Relaxed surfaces of AlO2H (I4/m)

Miller indices refer to the conventional cell with roughly a = 10.0 Å, c = 2.9 Å. A slab's termination, or an adsorbate's site, needn't be the most stable one. Unless it was free, the lattice is the bulk crystal's, which may come from another functional.

A (110) slab (8 Al, 8 H and 16 O atoms), relaxed in r2SCAN:
32
Lattice="2.8564 0 0 1.4282 7.0226 0 0 0 27.2584" pbc="T T F"
H 2.856 4.894 6.336
O 2.856 4.13 6.912
Al 1.428 3.633 8.11
H 1.428 0.379 8.264
O 2.856 2.597 8.649
O 1.428 0.367 9.222
O 1.428 5.015 9.222
Al 2.856 1.478 10.087
Al 2.856 5.64 10.17
O 1.428 2.118 11.023
O 1.428 6.72 11.08
O 2.856 4.488 11.583
H 1.428 6.566 12.024
Al 1.428 3.526 12.182
H 2.856 1.658 13.086
O 2.856 2.599 13.257
O 1.428 4.423 14.001
H 1.428 5.365 14.173
Al 2.856 3.497 15.077
H 2.856 0.456 15.234
O 1.428 2.535 15.676
O 2.856 0.303 16.178
O 2.856 4.904 16.235
Al 1.428 1.382 17.089
Al 1.428 5.544 17.171
O 2.856 2.007 18.036
O 2.856 6.655 18.037
O 1.428 4.426 18.609
H 2.856 6.643 18.994
Al 2.856 3.39 19.149
O 1.428 2.892 20.346
H 1.428 2.129 20.923

A (211) slab (20 Al, 20 H and 40 O atoms), relaxed in r2SCAN:
80
Lattice="7.1664 0 0 -0.8539 8.182 0 0 0 26.8181" pbc="T T F"
H 2.218 1.079 5.866
O 2.662 0.688 6.613
H 4.887 5.184 7.071
O 4.18 5.135 7.719
O 4.753 7.79 7.923
O 5.314 2.634 8.031
H -0.551 8.08 8.142
Al 2.347 0.982 8.258
O 0.572 0.733 8.584
Al 3.614 6.693 8.6
Al 5.889 1.147 8.669
Al 4.072 3.602 8.761
O 2.596 2.553 9.054
H -0.191 3.298 9.059
O 2.396 7.965 9.188
H 1.659 5.153 9.366
O 2.604 5.302 9.412
O 0.078 3.147 9.976
O 5.368 1.227 10.413
O 4.62 4.001 10.412
O 4.308 6.727 10.383
H 5.24 6.943 10.436
Al 1.712 2.59 10.701
Al 3.955 0.127 10.877
Al 5.803 2.846 11.24
Al 3.413 5.149 11.185
O 2.738 1.321 11.521
H 1.307 6.593 11.524
O 2.072 4.045 11.626
H 6.521 5.251 11.71
O 2.235 6.743 11.699
O 0.338 2.221 12.117
O 6.571 4.489 12.285
H 0.541 1.415 12.59
O 4.614 0.077 12.751
H 5.526 0.36 12.824
O 4.847 2.726 12.822
O 4.094 5.479 12.83
Al 3.456 1.617 13.22
Al 1.109 3.871 13.151
Al 2.856 6.565 13.598
Al 5.204 4.311 13.668
O 2.219 2.703 13.989
O 1.466 5.456 13.996
H 0.786 7.822 13.994
O 1.699 8.105 14.067
H 5.771 6.767 14.228
O -0.258 3.693 14.533
O 5.975 5.961 14.701
O 4.078 1.439 15.119
H -0.209 2.931 15.108
O 4.241 4.137 15.192
H 5.006 1.589 15.294
O 3.575 6.861 15.297
Al 2.899 3.033 15.633
Al 0.51 5.336 15.578
Al 2.357 8.055 15.941
Al 4.601 5.592 16.118
H 1.073 1.239 16.382
O 2.004 1.455 16.435
O 1.692 4.181 16.406
O 0.945 6.955 16.405
O 6.235 5.035 16.842
O 3.709 2.88 17.406
H 4.654 3.029 17.452
O 3.917 0.217 17.63
H 6.504 4.884 17.759
O 3.717 5.629 17.765
Al 2.241 4.58 18.057
Al 0.423 7.035 18.149
Al 2.699 1.489 18.218
O 5.74 7.449 18.234
Al 3.965 7.2 18.56
H 6.864 0.102 18.676
O 0.998 5.548 18.787
O 1.559 0.392 18.895
O 2.133 3.047 19.099
H 1.425 2.998 19.747
O 3.65 7.494 20.205
H 4.095 7.103 20.952

A (310) slab (16 Al, 16 H and 32 O atoms), relaxed in r2SCAN:
64
Lattice="2.8564 0 0 1.4282 15.703 0 0 0 30.3818" pbc="T T F"
H 2.856 1.167 6.519
O 2.856 0.68 7.343
Al 1.428 0.772 8.627
O 1.428 2.517 8.991
O 2.856 0.098 9.589
O 1.428 4.761 9.555
H 2.856 10.503 9.637
Al 2.856 3.48 9.655
H 1.428 5.662 9.873
H 2.856 13.642 10.229
O 2.856 10.071 10.49
O 2.856 14.054 11.094
O 2.856 3.085 11.388
Al 1.428 15.434 11.374
Al 1.428 10.177 11.786
O 1.428 0.718 11.933
O 1.428 11.915 12.144
Al 1.428 2.492 12.364
O 2.856 9.486 12.732
Al 2.856 12.898 12.72
H 1.428 4.966 13.117
O 1.428 14.266 13.06
H 1.428 7.418 13.31
O 1.428 4.107 13.537
O 2.856 2.141 13.726
H 2.856 1.224 13.999
H 1.428 14.543 13.976
O 1.428 7.742 14.211
Al 2.856 9.124 14.528
O 2.856 12.476 14.493
Al 2.856 3.812 14.919
O 1.428 10.116 15.07
O 2.856 5.587 15.312
Al 1.428 11.891 15.463
O 1.428 3.227 15.889
Al 1.428 6.579 15.854
O 2.856 7.961 16.171
H 2.856 1.16 16.406
H 1.428 14.479 16.383
O 1.428 13.562 16.656
O 2.856 11.596 16.844
H 2.856 8.285 17.072
O 2.856 1.437 17.321
H 2.856 10.737 17.265
O 1.428 6.217 17.649
Al 1.428 2.805 17.662
Al 2.856 13.211 18.018
O 2.856 3.788 18.238
O 2.856 14.985 18.449
Al 2.856 5.526 18.596
Al 2.856 0.269 19.008
O 1.428 12.618 18.993
O 1.428 1.649 19.288
O 1.428 5.632 19.891
H 1.428 2.061 20.153
H 2.856 10.041 20.508
H 1.428 5.2 20.745
Al 1.428 12.223 20.727
O 2.856 10.942 20.826
O 1.428 15.605 20.792
O 2.856 13.186 21.391
Al 2.856 14.931 21.755
O 1.428 15.023 23.039
H 1.428 14.536 23.863

A (100) slab (12 Al, 12 H and 24 O atoms), relaxed in r2SCAN:
48
Lattice="2.8564 0 0 0 9.9315 0 0 0 30.7353" pbc="T T F"
H 0 8.261 6.785
O 0 8.053 7.72
O 1.428 2.698 8.524
H 1.428 3.655 8.531
O 1.428 0.391 8.7
Al 1.428 8.556 8.911
Al 0 1.518 9.026
O 0 8.211 10.035
O 0 1.689 10.794
H 1.428 6.433 11.245
H 1.428 4.017 11.816
Al 1.428 1.437 11.908
Al 0 8.434 11.853
O 1.428 7.03 11.993
O 1.428 9.551 12.057
O 1.428 3.345 12.497
O 0 1.543 13.31
O 0 5.322 13.695
O 0 7.847 13.787
H 0 0.771 13.874
Al 0 3.518 13.898
Al 1.428 6.426 13.921
H 0 8.4 14.568
O 1.428 3.278 15.004
O 1.428 6.653 15.731
H 0 1.532 16.167
Al 1.428 3.505 16.814
Al 0 6.414 16.838
O 0 2.084 16.949
H 0 9.161 16.861
O 0 4.609 17.04
O 0 8.388 17.425
O 1.428 6.586 18.238
O 1.428 0.38 18.678
O 1.428 2.901 18.742
Al 1.428 8.494 18.827
Al 0 1.497 18.882
H 1.428 5.914 18.919
H 1.428 3.498 19.49
O 0 8.243 19.942
O 0 1.72 20.7
Al 0 8.413 21.71
Al 1.428 1.376 21.824
O 1.428 9.54 22.035
H 1.428 6.277 22.204
O 1.428 7.233 22.211
O 0 1.878 23.015
H 0 1.671 23.95

A (231) slab (24 Al, 24 H and 48 O atoms), relaxed in r2SCAN:
96
Lattice="7.1664 0 0 1.4232 9.9139 0 0 0 26.1369" pbc="T T F"
H 3.499 6.354 5.739
O 3.789 6.467 6.643
O 4.972 3.783 6.936
H 6.749 4.429 7.342
H 4.792 8.064 7.339
H 0.444 1.11 7.542
O 4.836 0.897 7.676
Al 4.109 5.092 7.67
O 7.44 2.026 7.777
Al 5.561 2.441 7.845
O 7.295 4.413 8.146
O 4.757 8.511 8.201
Al 1.507 3.198 8.591
O 2.664 4.611 8.632
Al 3.587 0.361 8.739
O 5.124 5.863 8.949
O 2.736 1.956 9.169
H 7.706 6.716 9.214
O 5.403 3.071 9.55
Al 6.306 4.691 9.728
Al 4.573 7.405 9.684
O 7.726 6.151 9.991
H 5.579 0.597 10.059
O 3.957 9.394 10.169
O 4.653 0.601 10.307
O 0.895 3.678 10.289
Al 2.278 5.232 10.344
H 3.034 9.58 10.325
Al 3.985 2.48 10.546
O 3.139 6.823 10.568
O 5.792 7.859 10.909
H 1.114 3.118 11.032
O 3.365 4.049 11.218
H 8.181 8.782 11.257
O 5.993 5.099 11.487
Al 6.917 6.666 11.719
Al 5.124 9.377 11.701
H 6.098 2.558 11.889
O 3.091 1.384 12.008
O 8.273 8.142 11.962
O 5.188 2.595 12.185
O 1.503 5.734 12.166
H 2.166 1.374 12.257
Al 2.824 7.21 12.362
Al 4.609 4.465 12.497
O 3.739 8.753 12.684
H 1.678 5.062 12.825
O 6.339 9.81 12.974
O 3.958 6.031 13.163
H 7.196 0.865 13.312
O 6.558 7.088 13.453
Al 4.265 1.462 13.639
Al 7.473 8.631 13.775
H 6.708 4.553 13.88
O 0.205 0.193 13.971
O 3.687 3.332 13.952
O 5.783 4.543 14.128
H 2.777 3.369 14.248
O 2.024 7.699 14.175
Al 5.173 6.465 14.436
Al 3.38 9.175 14.418
O 2.881 0.828 14.65
O 5.509 1.878 14.919
H 2.117 7.059 14.879
H 0.594 2.809 15.104
O 4.506 7.982 15.227
Al 4.89 3.447 15.591
O 7.158 9.018 15.569
Al 6.596 0.695 15.792
O 0.812 2.249 15.848
O 4.221 5.327 15.83
H 7.264 6.262 15.812
O 6.341 6.447 15.968
H 3.295 5.33 16.077
O 2.571 9.691 16.146
Al 2.568 1.236 16.409
Al 5.724 8.436 16.453
O 3.471 2.856 16.587
H 2.592 9.125 16.922
O 6.138 3.971 16.968
O 3.75 0.065 17.188
Al 5.287 5.566 17.398
O 6.21 1.316 17.505
Al 7.367 2.73 17.545
O 5.541 7.33 17.936
O 1.579 1.515 17.991
Al 3.313 3.486 18.292
O 1.435 3.901 18.36
Al 4.765 0.835 18.467
O 4.039 5.03 18.461
H 1.264 4.817 18.595
H 2.125 1.498 18.794
H 5.505 7.777 18.797
O 3.903 2.144 19.201
O 6.508 9.375 19.494
H 6.799 9.487 20.398

A (121) slab (20 Al, 20 H and 40 O atoms), relaxed in r2SCAN:
80
Lattice="7.1664 0 0 0.8539 8.182 0 0 0 25.8902" pbc="T T F"
H 4.305 5.651 6.451
H 7.029 0.294 7.147
O 4.211 0.033 7.197
O 4.399 3.048 7.218
O 3.749 5.76 7.229
O 6.851 1.132 7.582
Al 4.949 1.486 7.749
H 6.155 3.507 7.762
Al 3.855 7.409 8.15
Al 3.576 4.181 8.256
O 6.746 3.364 8.521
Al 0.955 2.075 8.644
O 2.183 0.736 8.917
O 2.107 3.467 9.014
O 2.738 6.312 9.253
H 5.867 7.292 9.499
O 4.846 1.675 9.555
H 1.919 6.683 9.574
O 4.604 4.523 9.673
O 4.93 7.281 9.697
Al 5.757 3.186 10.143
H 7.098 5.22 10.061
Al 3.424 0.871 10.389
O 0.35 2.104 10.409
O 7.174 4.556 10.747
Al 3.953 5.853 10.725
Al 1.722 3.592 10.877
H 0.584 1.367 10.972
O 2.805 2.228 11.411
O 3.36 7.647 11.526
O 2.597 5.016 11.55
H 5.533 0.607 11.723
H 2.448 7.596 11.811
O 5.434 3.155 11.942
O 4.617 0.575 12
O 5.188 5.962 12.061
Al 6.331 4.636 12.552
H 7.539 6.814 12.638
Al 4.036 2.321 12.773
O 0.913 3.612 12.759
O 7.676 6.006 13.131
Al 4.553 7.298 13.117
H 1.05 2.804 13.253
Al 2.258 4.982 13.338
O 3.401 3.656 13.829
O 3.118 0.861 13.89
O 3.155 6.464 13.948
H 6.142 2.023 14.079
H 2.203 0.829 14.167
O 5.993 4.603 14.34
O 5.229 1.971 14.364
O 5.784 7.39 14.479
H 7.152 0.07 14.918
Al 6.867 6.026 15.013
O 1.416 5.063 15.143
Al 4.636 3.766 15.165
Al 4.311 0.565 15.501
O 1.073 7.515 15.481
Al 2.833 6.433 15.748
H 1.492 4.398 15.829
O 3.66 2.338 16.193
O 3.986 5.095 16.217
H 6.67 2.935 16.316
O 3.743 7.944 16.336
H 2.722 2.326 16.391
O 5.851 3.306 16.637
O 6.482 6.151 16.876
O 5.553 0.7 16.973
Al 7.635 7.543 17.246
O 1.843 6.254 17.369
Al 5.014 5.437 17.634
Al 4.735 2.209 17.74
H 2.435 6.112 18.128
Al 3.64 8.132 18.141
O 0.885 0.304 18.309
H 0.706 1.143 18.743
O 3.524 1.403 18.693
O 4.84 3.858 18.662
O 4.19 6.571 18.672
H 4.285 3.967 19.439
